Relaxed point defects in Zr5BN4 (I4/m)

Each is one defect in a periodic cell, named by the atoms that it adds and removes. Nearby atoms may have rearranged, and its site needn't be the most stable one. Unless it was free, the lattice is the bulk crystal's, which may come from another functional.

One N vacancy (B8N31Zr40), relaxed in r2SCAN:
79
Lattice="-7.3602 7.3602 0 7.3602 0 9.2579 14.7204 14.7204 18.5157" pbc="T T T"
N -1.473 4.432 2.323
Zr -5.145 8.099 2.318
Zr 1.468 2.934 4.63
N 0.746 5.144 4.632
N -2.22 6.61 4.628
Zr -2.947 8.824 4.628
N 4.431 1.463 6.938
Zr 3.682 3.673 6.938
Zr 0.73 5.147 6.934
N 2.928 5.897 6.943
B 0.001 7.356 6.944
Zr 2.215 8.099 6.94
N -1.473 11.792 6.935
Zr -0.723 9.597 6.955
N 6.6 2.211 9.258
B 3.697 3.695 9.258
Zr 5.868 4.401 9.258
Zr 2.943 5.913 9.258
N 5.135 6.61 9.258
N 2.21 8.107 9.258
Zr 4.408 8.825 9.258
Zr 1.473 10.211 9.258
B 3.661 11.056 9.258
N 8.828 2.918 11.583
Zr 5.153 6.624 11.562
B 7.364 7.349 11.565
N 4.43 8.819 11.577
Zr 6.628 9.577 11.58
Zr 3.666 11.044 11.564
N 5.897 11.792 11.571
N 2.941 13.26 11.581
Zr 2.21 15.438 11.559
Zr 8.105 5.127 11.652
B 11.038 3.68 13.884
Zr 10.309 5.903 13.885
Zr 7.351 7.372 13.881
N 9.585 8.113 13.882
N 6.603 9.58 13.89
Zr 8.828 10.294 13.886
B 11.038 11.04 13.89
Zr 5.899 11.768 13.889
N 8.107 12.504 13.884
N 5.14 13.97 13.888
Zr 7.351 14.732 13.893
Zr 4.413 16.184 13.888
Zr 8.105 12.487 16.121
Zr 12.513 6.624 16.212
N 11.791 8.819 16.197
N 8.828 10.278 16.19
Zr 11.026 11.044 16.21
N 10.301 13.26 16.193
B 7.364 14.709 16.208
Zr 9.57 15.438 16.214
Zr 6.628 16.937 16.193
N 5.897 19.152 16.202
Zr 14.681 7.46 18.516
N 13.977 9.58 18.516
Zr 13.255 11.755 18.516
Zr 10.372 13.304 18.516
N 12.495 13.963 18.516
Zr 14.706 14.721 18.516
N 9.582 15.49 18.516
Zr 11.785 16.189 18.516
Zr 8.838 17.663 18.516
N 8.113 19.86 18.516
N 16.182 10.294 20.83
Zr 15.45 12.507 20.839
Zr 12.495 13.996 20.837
B 14.722 14.716 20.829
N 11.791 16.184 20.836
Zr 13.998 16.957 20.819
Zr 11.042 18.394 20.835
N 10.288 20.618 20.83
Zr 17.669 13.263 23.146
N 16.945 15.473 23.15
N 13.963 16.94 23.141
Zr 13.259 19.128 23.143
Zr 19.855 13.996 25.452
N 16.182 17.654 25.46
